Relaxed structures from a DFT study of these cases:
- Sn on Zn's site with added H near the interface of amorphous Al2O3 on amorphous InGaZn4O7
- Sn on Zn's site near the interface of amorphous Al2O3 on amorphous InGaZn4O7

They can include metastable forms and reference structures, such as a clean host or a free molecule. Learned potentials proposed many of the starting structures, and made any amorphous part.

A periodic cell (Al52Ga11HIn11O155SnZn43, charge +1), relaxed in r2SCAN:
274
Lattice="11 0 0 0 11 0 0 0 25.5228" pbc="T T T"
Al 3.609 1.305 0.035
Zn 0.541 1.308 0.106
Zn 3.571 4.319 0.087
Zn 2.38 6.801 0.134
O 5.505 3.834 0.153
O 8.542 7.723 0.186
Al 10.656 4.575 0.326
Zn 5.061 8.613 0.354
Ga 6.645 0.466 0.475
Zn 10.51 7.895 0.497
O 6.963 9.692 0.566
In 7.541 5.804 0.655
O 3.17 8.75 0.746
Zn 8.632 2.268 1.373
O 2.943 5.573 1.425
O 5.962 7.167 1.418
O 3.977 1.782 1.703
O 10.444 1.543 1.767
O 7.766 3.942 2.02
O 6.894 1.32 2.085
O 10.805 4.431 2.126
In 7.671 8.428 2.123
In 5.725 3.129 2.233
O 0.715 7.589 2.197
Zn 4.417 6.48 2.358
Zn 1.285 5.723 2.532
Zn 2.293 8.772 2.541
O 8.601 6.578 2.624
Zn 10.718 10.861 2.667
O 9.463 9.431 2.788
Ga 3.072 0.872 3.039
O 1.689 10.597 2.986
Zn 0.36 2.717 3.115
O 4.815 4.782 3.23
In 8.999 4.727 3.568
Zn 10.299 7.683 3.572
O 3.726 7.853 3.595
O 6.873 9.584 3.658
Zn 6.334 0.594 3.811
O 2.164 2.336 3.789
O 4.407 10.908 3.876
O 5.528 2.452 4.355
O 1.924 5.327 4.375
Zn 5.167 8.955 4.397
Ga 8.665 10.005 4.495
In 3.427 3.764 4.627
O 10.346 0.085 4.722
O 10.213 3.217 4.699
Zn 5.744 5.612 4.682
O 10.032 6.09 4.988
Zn 2.547 7.142 5.005
O 0.969 8.359 4.984
Zn 1.118 10.313 4.979
O 7.782 0.466 5.246
O 7.564 4.912 5.184
O 8.997 8.355 5.247
O 6.311 7.295 5.354
Zn 4.403 0.464 5.722
In 0.408 4.696 5.745
Ga 8.096 6.742 5.731
Zn 9.568 1.575 5.824
O 4.675 4.581 6.046
O 2.452 0.232 6.117
In 6.45 3.218 6.164
O 4.735 9.516 6.355
In 10.663 7.8 6.529
O 1.869 3.515 6.68
O 3.312 7.192 6.761
Zn 5.234 7.681 6.923
O 5.41 1.432 7.007
Zn 7.181 0.426 7.097
Zn 1.554 1.591 7.063
O 8.122 2.215 7.224
O 0.541 6.07 7.448
Sn 2.91 9.482 7.437
O 8.633 6.864 7.531
O 10.723 1.472 7.588
O 10.26 9.311 7.777
Zn 4.678 5.117 7.943
H 6.21 9.562 8.01
O 6.316 4.125 8.122
Zn 2.266 6.686 8.28
O 7.013 9.966 8.383
Ga 2.013 3.785 8.54
O 5.615 6.777 8.535
Zn 4.348 1.261 8.61
Zn 9.788 2.809 8.644
Zn 7.384 5.754 8.731
Zn 10.907 10.84 8.728
O 2.613 2.068 8.887
Zn 7.083 2.615 8.976
Zn 10.297 5.663 8.983
In 8.71 8.6 9.013
O 4.053 10.339 9.02
O 3.149 5.074 9.143
O 8.798 4.474 9.301
O 0.439 3.939 9.464
O 2.391 7.718 9.858
O 5.746 1.534 9.967
O 9.433 10.321 9.999
O 8.637 2.128 10.191
O 10.453 7.173 10.194
O 1.199 10.972 10.225
O 7.635 7.286 10.267
Zn 5.635 7.373 10.379
Zn 5.66 10.438 10.387
In 2.857 9.606 10.738
In 2.163 1.714 10.994
Ga 8.527 0.523 11.087
Ga 1.069 7.297 11.057
Ga 8.463 3.775 11.163
Zn 3.494 5.174 11.219
O 6.627 3.99 11.328
O 4.788 8.867 11.281
Ga 5.413 2.581 11.439
Zn 0.461 4.408 11.432
O 3.694 3.239 11.507
Zn 10.784 10.092 11.501
O 7.071 10.628 11.629
Zn 8.964 7.041 11.687
O 3.556 0.342 11.796
O 9.654 5.036 11.818
O 4.987 6.201 11.901
O 1.715 5.813 12.048
O 1.188 8.852 12.032
O 0.75 2.669 12.199
O 9.794 0.484 12.413
O 9.405 8.682 12.668
Zn 6.465 5.355 12.797
O 8.451 2.728 12.906
Zn 4.753 7.856 13.006
Zn 7.764 9.592 13.104
O 5.632 1.719 13.157
Ga 10.193 2.096 13.254
Al 4.158 0.56 13.424
O 8.002 6.294 13.584
Zn 0.011 8.621 13.717
Zn 9.682 5.384 13.787
O 3.013 7.566 13.873
Al 2.016 6.102 14.04
Ga 7.12 2.486 14.147
Zn 4.321 3.284 14.095
O 6.338 8.345 14.126
Zn 1.617 2.715 14.163
O 2.735 4.455 14.227
O 0.232 6.711 14.233
O 3.206 1.668 14.292
O 6.19 4.132 14.347
O 4.238 10.01 14.329
O 10.504 3.804 14.383
O 0.212 1.37 14.554
O 7.196 10.664 14.647
O 1.246 9.682 14.815
Al 2.861 8.959 14.94
Al 7.571 7.337 14.982
Al 5.78 9.785 15.285
Al 0.374 0.032 15.587
O 7.81 1.922 15.772
O 9.054 7.843 15.835
Al 8.136 0.212 15.992
O 4.343 5.716 16.014
O 1.824 6.027 15.986
O 9.718 10.442 15.956
Al 10.753 3.785 16.109
Al 5.896 4.807 16.074
Al 0.189 6.731 16.066
O 4.589 3.263 16.156
Al 2.96 4.456 16.156
O 6.827 6.394 16.241
O 1.492 3.278 16.267
O 5.308 0.172 16.57
O 10.105 5.436 16.592
O 3.185 8.447 16.584
O 6.365 8.915 16.719
O 7.389 4.172 16.988
Al 9.73 8.985 16.969
O 0.911 0.519 17.11
Al 4.826 1.797 17.113
O 0.338 8.223 17.058
O 9.849 2.875 17.247
Al 3.507 6.51 17.413
Al 1.605 2.006 17.537
Al 7.954 2.553 17.543
Al 8.541 5.39 17.54
O 7.73 0.039 17.731
Al 6.416 7.479 17.814
Al 1.927 8.68 17.828
O 3.276 1.554 17.946
O 3.069 4.741 17.938
Al 6.074 10.265 17.994
O 6.156 2.347 18.207
O 5.014 6.574 18.444
O 7.774 6.613 18.58
O 2.403 7.21 18.617
O 9.463 9.434 18.668
O 1.085 2.944 18.934
O 2.228 10.04 18.862
O 8.777 1.915 19.107
Al 10.191 3.082 19.108
O 9.159 4.581 19.091
O 5.976 8.835 19.093
Al 8.931 0.15 19.245
O 5.079 0.154 19.336
Al 3.318 0.366 19.266
Al 2.496 4.184 19.485
Al 5.725 3.095 19.726
O 3.922 3.094 20.114
O 6.435 4.691 20.053
O 1.115 5.293 20.058
Al 5.171 5.927 20.081
O 0.711 8.414 20.148
Al 9.984 8.499 20.06
Al 8.168 5.62 20.151
O 10.661 0.254 20.266
Al 1.993 6.96 20.322
Al 1.167 10.147 20.424
O 9.342 6.977 20.469
O 3.549 5.569 20.638
Al 5.016 8.64 20.568
O 7.741 10.806 20.554
O 2.424 0.434 20.805
Al 6.094 0.342 20.875
O 10.516 3.034 20.954
O 3.284 8.327 20.97
O 5.897 2.07 21.159
O 5.823 7.153 21.198
Al 0.546 4.377 21.423
O 9.491 9.177 21.641
Al 10.729 1.429 21.673
O 5.267 9.982 21.657
Al 4.25 2.615 21.851
O 8.331 5.547 22.019
O 2.15 3.771 22.068
O 1.798 6.619 22.133
Al 8.998 7.296 22.181
Al 8.387 10.475 22.225
O 0.925 10.062 22.373
O 9.219 1.118 22.521
Al 3.258 5.33 22.508
Al 2.33 0.308 22.593
Al 2.938 8.07 22.728
O 3.94 1.143 22.789
O 4.683 4.073 22.819
O 6.815 0.314 22.98
O 1.045 1.604 22.962
O 10.754 4.833 22.96
O 7.605 7.917 23.013
Al 5.941 7.21 23.084
O 4.169 6.829 23.174
Al 8.925 4.581 23.328
O 10.388 7.493 23.284
O 7.529 3.375 23.386
Al 10.589 9.303 23.39
Al 5.048 10.543 23.381
Al 7.874 1.656 23.525
O 3.236 9.831 23.487
Al 0.75 6.36 23.637
Al 1.631 3.257 23.779
O 8.936 9.935 23.899
Al 6.017 4.202 23.99
O 2.28 5.1 24.118
O 5.726 8.852 24.08
O 6.49 5.868 24.219
O 1.875 7.873 24.183
Al 7.691 8.856 24.558
O 2.984 2.706 24.788
Al 2.088 9.537 25.008
O 5.038 0.382 25.074
O 0.368 3.161 25.086
O 9.05 4.735 25.11
O 0.266 9.532 25.111
O 8.007 1.452 25.247
O 0.338 6.144 25.438
O 2.167 0.28 25.513

A periodic cell (Al52Ga11HIn11O155SnZn43, charge +3), relaxed in r2SCAN:
274
Lattice="11 0 0 0 11 0 0 0 25.5228" pbc="T T T"
O 2.14 0.279 0.026
Al 3.583 1.303 0.045
O 0.329 6.23 0.019
Zn 10.269 7.892 0.041
Zn 0.531 1.348 0.069
Zn 3.586 4.324 0.112
Zn 2.398 6.796 0.144
O 8.374 7.678 0.121
O 5.545 3.914 0.178
Al 10.647 4.62 0.373
Zn 5.028 8.594 0.354
Ga 6.613 0.464 0.486
In 7.431 5.727 0.634
O 6.898 9.685 0.568
O 3.129 8.736 0.769
Zn 8.645 2.207 1.388
O 2.939 5.569 1.448
O 5.928 7.137 1.419
O 3.987 1.771 1.713
O 10.466 1.502 1.761
O 7.777 3.894 2.016
O 6.894 1.285 2.112
In 7.648 8.397 2.075
O 10.841 4.413 2.165
In 5.737 3.093 2.254
Zn 4.423 6.431 2.398
Zn 1.357 5.625 2.638
O 8.599 6.536 2.61
Zn 2.428 8.781 2.603
Zn 10.76 10.778 2.588
O 9.48 9.37 2.7
O 1.722 10.563 3.048
Ga 3.109 0.85 3.053
Zn 0.386 2.636 3.124
O 1.032 7.492 3.066
O 4.821 4.726 3.247
Zn 10.164 7.547 3.423
In 9.024 4.644 3.55
O 6.932 9.554 3.648
O 3.834 7.814 3.664
Zn 6.362 0.558 3.846
O 2.185 2.267 3.853
O 4.416 10.875 3.921
O 5.537 2.403 4.385
Zn 5.271 8.895 4.403
O 2 5.241 4.499
Ga 8.719 9.949 4.455
O 10.368 0.039 4.652
O 10.231 3.129 4.691
In 3.474 3.686 4.702
Zn 5.804 5.553 4.664
Zn 2.491 7.125 4.935
O 10.034 5.986 5.006
Zn 1.132 10.405 5.012
O 7.599 4.807 5.169
O 9.141 8.286 5.161
O 7.823 0.379 5.275
O 6.446 7.23 5.312
Ga 8.211 6.629 5.691
Zn 4.433 0.385 5.767
Zn 9.589 1.502 5.819
In 0.422 4.581 5.752
O 1.465 8.662 5.875
O 4.742 4.572 6.059
In 6.495 3.158 6.176
O 2.489 0.06 6.341
O 4.84 9.435 6.337
In 10.649 7.808 6.597
O 1.927 3.414 6.685
O 3.419 7.243 6.776
Zn 5.409 7.582 6.886
O 5.439 1.375 7.025
Zn 7.214 0.349 7.121
Zn 1.618 1.507 7.209
O 8.15 2.14 7.247
Sn 2.989 9.224 7.274
O 0.549 6.027 7.375
O 8.663 6.833 7.508
O 10.745 1.443 7.551
O 10.123 9.409 7.704
Zn 4.749 5.025 7.956
O 6.363 4.043 8.137
H 6.131 9.566 8.065
Zn 2.295 6.496 8.152
Ga 2.033 3.742 8.537
O 5.65 6.712 8.533
O 6.917 9.96 8.484
Zn 4.347 1.183 8.6
Zn 9.782 2.772 8.622
Zn 7.399 5.716 8.746
O 3.82 10.28 8.79
Zn 10.814 10.871 8.752
Zn 10.251 5.628 8.868
O 2.665 2.064 8.962
Zn 7.094 2.521 8.984
In 8.692 8.601 9.028
O 3.19 5.054 9.074
O 2.051 8.202 9.093
O 0.403 3.903 9.34
O 8.794 4.453 9.301
O 5.732 1.459 9.985
O 10.331 7.242 9.963
O 9.407 10.317 10.033
O 1.143 0.077 10.239
O 8.638 2.122 10.209
O 7.624 7.282 10.28
Zn 5.666 7.351 10.367
Zn 5.716 10.437 10.482
Ga 1.023 7.438 10.58
In 2.822 9.716 10.601
Ga 8.531 0.534 11.13
In 2.166 1.779 11.071
O 4.71 8.868 11.131
Ga 8.473 3.799 11.156
Zn 3.524 5.218 11.209
O 6.632 4.018 11.307
Zn 0.458 4.487 11.299
Ga 5.432 2.601 11.415
O 1.722 5.932 11.351
O 3.73 3.3 11.527
Zn 10.799 10.13 11.518
O 3.629 0.372 11.695
Zn 8.978 7.049 11.668
O 7.114 10.603 11.715
O 9.666 5.094 11.788
O 1.256 8.802 11.787
O 5.007 6.251 11.915
O 0.708 2.779 12.17
O 9.804 0.501 12.449
O 9.525 8.666 12.633
Zn 6.5 5.389 12.796
O 8.45 2.777 12.9
Zn 4.782 7.938 12.967
O 5.657 1.748 13.13
Zn 7.911 9.604 13.167
Ga 10.185 2.146 13.25
Al 4.187 0.619 13.353
O 8.045 6.316 13.595
Zn 0.202 8.524 13.575
Zn 9.75 5.425 13.765
O 3.061 7.644 13.905
Zn 4.285 3.356 14.021
O 3.145 1.754 14.075
Ga 7.114 2.524 14.144
O 6.376 8.381 14.098
Zn 1.56 2.816 14.165
O 6.157 4.164 14.336
O 2.689 4.54 14.256
O 0.373 6.694 14.288
O 4.287 10.085 14.268
O 10.5 3.837 14.41
Al 2.183 6.223 14.429
O 0.198 1.427 14.557
O 7.237 10.697 14.641
O 1.264 9.748 14.666
Al 2.892 9.097 14.918
Al 7.59 7.358 14.992
Al 5.816 9.822 15.263
Al 0.364 0.037 15.521
O 7.795 1.966 15.77
O 9.109 7.807 15.86
O 9.712 10.461 15.938
Al 8.148 0.261 15.996
O 4.289 5.684 16.029
O 4.541 3.22 16.113
Al 10.736 3.791 16.139
Al 5.896 4.845 16.061
Al 0.14 6.792 16.123
Al 3.007 4.342 16.24
O 1.847 6.119 16.199
O 6.755 6.442 16.206
O 1.484 3.281 16.294
O 5.311 0.186 16.553
O 10.124 5.442 16.637
O 3.186 8.619 16.555
O 6.426 8.948 16.699
O 0.951 0.481 17.044
O 7.387 4.214 16.982
Al 9.729 9.026 16.974
Al 4.815 1.794 17.123
O 0.352 8.307 17.057
O 9.831 2.878 17.275
Al 3.445 6.438 17.466
Al 1.572 1.978 17.554
Al 7.928 2.576 17.556
Al 8.563 5.391 17.58
O 7.726 0.097 17.733
Al 6.385 7.491 17.792
Al 1.955 8.753 17.809
O 3.26 1.573 17.954
O 3.085 4.686 18.001
Al 6.074 10.283 17.978
O 6.13 2.394 18.2
O 4.994 6.558 18.425
O 7.748 6.624 18.566
O 2.411 7.274 18.624
O 9.442 9.467 18.673
O 2.224 10.082 18.895
O 1.056 2.92 18.959
O 8.738 1.95 19.144
Al 10.167 3.093 19.145
O 9.149 4.603 19.128
O 5.913 8.847 19.059
O 5.083 0.19 19.323
Al 8.915 0.184 19.258
Al 3.318 0.406 19.292
Al 2.471 4.158 19.545
Al 5.713 3.105 19.741
O 6.415 4.703 20.072
O 1.092 5.309 20.057
Al 5.141 5.932 20.07
Al 9.966 8.533 20.065
O 3.907 3.074 20.152
Al 8.134 5.648 20.164
O 0.689 8.44 20.167
O 10.646 0.289 20.27
Al 1.962 6.992 20.319
Al 1.158 10.18 20.424
O 9.296 7.023 20.479
O 3.526 5.566 20.646
Al 4.976 8.658 20.551
O 7.727 10.795 20.561
O 2.413 0.479 20.826
Al 6.083 0.347 20.863
O 10.491 3.064 20.996
O 3.253 8.343 20.981
O 5.904 2.074 21.173
O 5.784 7.169 21.173
Al 0.507 4.427 21.444
O 5.233 10.002 21.647
Al 10.712 1.45 21.694
O 9.51 9.207 21.671
Al 4.268 2.602 21.871
O 8.323 5.571 22.036
O 2.103 3.811 22.087
O 1.762 6.64 22.137
Al 8.969 7.315 22.195
Al 8.345 10.473 22.237
O 0.913 10.104 22.366
O 9.205 1.105 22.541
Al 3.232 5.34 22.507
Al 2.313 0.333 22.606
Al 2.916 8.084 22.732
O 3.927 1.152 22.822
O 4.649 4.067 22.838
O 7.552 7.978 22.947
O 6.791 0.312 22.996
O 1.026 1.624 23.008
O 10.733 4.89 22.992
Al 5.907 7.217 23.044
O 4.14 6.832 23.171
Al 8.911 4.604 23.35
Al 10.555 9.374 23.329
O 7.528 3.384 23.406
O 10.35 7.524 23.356
Al 5.014 10.561 23.378
Al 7.859 1.658 23.537
O 3.202 9.843 23.502
Al 0.758 6.375 23.657
Al 1.617 3.288 23.8
O 8.891 9.927 23.92
Al 6.005 4.214 23.969
O 2.248 5.132 24.146
O 5.676 8.851 24.073
O 6.476 5.881 24.163
O 1.861 7.876 24.199
Al 7.579 8.881 24.519
O 2.969 2.725 24.821
Al 2.055 9.541 25.016
O 5.011 0.386 25.082
O 0.353 3.216 25.106
O 9.05 4.79 25.131
O 0.229 9.551 25.08
O 7.976 1.448 25.26

A periodic cell (Al52Ga11HIn11O155SnZn43, charge +3), relaxed in r2SCAN:
274
Lattice="11 0 0 0 11 0 0 0 25.5228" pbc="T T T"
Al 3.593 1.358 0
Zn 10.296 7.881 0.005
Zn 0.533 1.35 0.09
O 8.398 7.698 0.129
O 5.555 3.983 0.16
Zn 5.014 8.61 0.34
Al 10.634 4.59 0.372
Ga 6.614 0.5 0.476
Zn 2.119 7.016 0.503
In 7.423 5.743 0.594
O 6.951 9.73 0.575
O 3.159 8.841 0.828
Zn 8.611 2.292 1.381
O 2.968 5.566 1.424
O 5.962 7.175 1.4
O 3.965 1.877 1.668
O 10.418 1.538 1.775
O 6.845 1.361 2.096
O 7.752 3.954 2.063
In 7.667 8.425 2.076
In 5.695 3.178 2.23
O 10.805 4.434 2.181
Zn 4.454 6.434 2.331
O 1.026 7.484 2.399
Zn 10.672 10.799 2.537
Zn 1.397 5.55 2.619
O 8.625 6.578 2.601
Zn 2.443 8.843 2.707
O 9.527 9.307 2.891
O 1.674 10.655 2.922
Ga 3.072 0.931 2.969
Zn 0.313 2.687 3.165
Zn 10.304 7.482 3.211
O 4.915 4.832 3.322
In 8.945 4.753 3.619
O 3.867 7.793 3.645
O 6.953 9.561 3.663
Zn 6.327 0.582 3.789
O 2.153 2.343 3.822
O 4.39 10.929 3.797
O 5.415 2.455 4.435
Zn 5.274 8.918 4.385
O 1.984 5.319 4.482
Ga 8.697 10.015 4.538
O 10.298 0.215 4.649
In 3.493 3.742 4.66
O 10.201 3.316 4.759
Zn 5.816 5.744 4.803
Zn 1.077 10.577 4.84
O 10.054 6.337 4.997
Zn 2.755 7.03 5.046
O 7.734 0.482 5.223
O 7.631 4.972 5.305
O 1.491 8.672 5.283
O 6.486 7.4 5.5
Zn 4.401 0.533 5.641
Zn 9.469 1.62 5.832
In 0.396 4.772 5.785
O 9.057 8.674 5.76
Ga 8.254 6.857 5.879
O 2.433 0.237 6.149
O 4.674 4.702 6.062
In 6.417 3.248 6.212
O 4.636 9.549 6.177
In 10.855 7.983 6.534
O 1.863 3.531 6.703
O 3.224 7.359 6.921
Sn 2.753 9.332 6.94
O 5.368 1.408 7.034
Zn 1.523 1.636 7.045
Zn 7.095 0.288 7.078
O 8.055 2.17 7.217
Zn 5.805 8.266 7.166
O 0.516 6.152 7.422
O 10.701 1.416 7.581
O 8.728 6.93 7.726
O 0.921 9.283 7.835
Zn 4.688 5.311 7.901
O 6.846 9.7 8.112
O 6.233 4.105 8.186
Zn 2.193 6.648 8.378
O 5.674 6.877 8.504
Zn 4.303 1.28 8.601
Zn 9.795 2.806 8.618
Ga 2.04 3.763 8.567
H 4.641 9.839 8.613
O 3.733 10.193 8.703
Zn 0.134 10.842 8.712
Zn 7.342 5.683 8.821
O 2.577 2.02 8.928
Zn 10.21 5.738 8.945
Zn 7.032 2.553 8.951
O 3.181 5.058 9.135
In 8.295 8.608 9.139
O 8.796 4.426 9.292
O 0.426 3.971 9.403
O 9.559 10.173 9.678
O 5.684 1.437 10.004
O 2.462 7.603 9.968
O 8.593 2.059 10.11
O 10.477 7.13 10.257
O 1.253 10.951 10.336
O 7.572 7.127 10.395
Zn 5.571 7.329 10.39
In 2.8 9.52 10.74
Ga 8.636 0.389 10.836
Zn 5.553 10.632 10.946
In 2.196 1.695 11.082
Ga 1.079 7.22 11.12
Ga 8.464 3.703 11.151
Zn 3.47 5.179 11.22
O 4.762 8.878 11.24
O 6.633 3.97 11.302
O 7.331 10.251 11.337
Ga 5.407 2.603 11.436
Zn 0.431 4.391 11.375
O 3.693 3.235 11.493
Zn 10.783 9.947 11.473
O 3.699 0.276 11.729
Zn 9.002 6.973 11.726
O 9.633 4.965 11.829
O 4.975 6.184 11.915
O 1.711 5.741 12.083
O 1.218 8.792 12.068
O 9.815 0.431 12.213
O 0.71 2.657 12.152
O 9.475 8.662 12.637
Zn 6.489 5.347 12.782
O 8.445 2.646 12.865
Zn 4.759 7.822 13.027
O 5.677 1.614 13.089
Zn 7.86 9.587 13.111
Ga 10.179 2.006 13.168
Al 4.163 0.546 13.426
O 8.022 6.268 13.588
Zn 9.689 5.317 13.803
Zn 0.033 8.582 13.762
O 3.02 7.545 13.878
O 3.139 1.704 14.092
Ga 7.119 2.446 14.128
Zn 4.287 3.297 14.085
Al 2.014 6.082 14.069
O 6.362 8.349 14.09
Zn 1.526 2.742 14.181
O 2.702 4.434 14.246
O 0.227 6.669 14.24
O 6.166 4.085 14.306
O 4.241 10.002 14.321
O 0.204 1.26 14.438
O 10.494 3.725 14.394
O 7.217 10.671 14.592
O 1.259 9.654 14.835
Al 7.578 7.323 14.978
Al 2.87 8.934 14.953
Al 5.803 9.781 15.26
Al 0.363 0.008 15.576
O 7.8 1.913 15.757
O 9.07 7.823 15.818
O 9.705 10.417 15.939
Al 8.135 0.207 15.98
O 4.327 5.679 16.003
O 1.822 6.029 16.005
O 4.557 3.218 16.12
Al 10.721 3.763 16.126
Al 5.888 4.793 16.057
Al 0.176 6.716 16.08
Al 2.943 4.429 16.168
O 6.793 6.391 16.211
O 1.464 3.257 16.267
O 5.318 0.171 16.536
O 10.091 5.414 16.587
O 3.198 8.431 16.592
O 6.417 8.923 16.689
O 7.381 4.165 16.971
Al 9.722 8.97 16.972
O 0.878 0.537 17.089
Al 4.819 1.787 17.119
O 0.332 8.212 17.066
O 9.819 2.855 17.264
Al 3.492 6.493 17.405
Al 7.932 2.535 17.546
Al 1.581 2.005 17.558
Al 8.537 5.371 17.551
O 7.726 0.068 17.722
Al 6.404 7.473 17.792
Al 1.926 8.67 17.833
O 3.259 1.549 17.933
O 3.053 4.724 17.94
Al 6.076 10.265 17.971
O 6.139 2.36 18.202
O 5.012 6.551 18.415
O 7.77 6.618 18.558
O 2.411 7.208 18.626
O 9.449 9.445 18.665
O 2.222 10.051 18.845
O 1.06 2.952 18.947
O 8.742 1.927 19.136
Al 10.164 3.084 19.128
O 9.152 4.593 19.103
O 5.931 8.835 19.054
Al 8.926 0.163 19.249
O 5.079 0.162 19.303
Al 3.316 0.37 19.255
Al 2.48 4.197 19.5
Al 5.722 3.106 19.73
O 3.918 3.105 20.107
O 6.433 4.701 20.062
O 1.1 5.317 20.072
Al 5.158 5.932 20.062
O 0.706 8.431 20.136
Al 9.981 8.52 20.058
Al 8.157 5.641 20.154
O 10.656 0.271 20.257
Al 1.989 6.982 20.331
Al 1.17 10.164 20.405
O 9.312 7.015 20.478
O 3.536 5.583 20.632
Al 4.99 8.655 20.55
O 7.732 10.787 20.555
Al 6.083 0.345 20.837
O 2.427 0.455 20.794
O 10.488 3.05 20.974
O 3.268 8.349 20.988
O 5.882 2.063 21.156
O 5.812 7.17 21.161
Al 0.528 4.391 21.426
O 5.255 10.001 21.644
Al 10.714 1.439 21.674
O 9.531 9.2 21.665
Al 4.227 2.619 21.839
O 2.142 3.775 22.042
O 8.354 5.564 22.034
O 1.788 6.667 22.149
Al 8.998 7.307 22.198
Al 8.355 10.462 22.231
O 0.938 10.086 22.348
O 9.211 1.098 22.528
Al 3.251 5.343 22.491
Al 2.32 0.328 22.583
O 3.926 1.153 22.797
O 4.669 4.075 22.807
Al 2.936 8.074 22.763
O 7.58 7.989 22.945
O 6.808 0.305 23.011
O 1.028 1.62 22.973
O 10.766 4.845 22.986
Al 5.932 7.225 23.029
O 4.175 6.827 23.151
Al 8.941 4.581 23.335
Al 10.582 9.369 23.316
O 7.54 3.377 23.38
O 10.393 7.515 23.353
Al 5.028 10.576 23.369
Al 7.874 1.654 23.531
O 3.22 9.844 23.505
Al 0.828 6.353 23.682
Al 1.614 3.291 23.77
Al 6.024 4.223 23.935
O 8.922 9.929 23.916
O 2.239 5.104 24.089
O 6.511 5.887 24.13
O 5.705 8.864 24.083
O 1.917 7.851 24.276
Al 7.599 8.902 24.519
O 2.997 2.766 24.761
Al 2.09 9.567 25.024
O 5.017 0.413 25.074
O 0.368 3.199 25.114
O 9.037 4.747 25.131
O 0.255 9.559 25.073
O 7.989 1.478 25.263
O 2.154 0.323 25.515
Zn 3.564 4.44 25.503
O 0.298 6.18 25.495
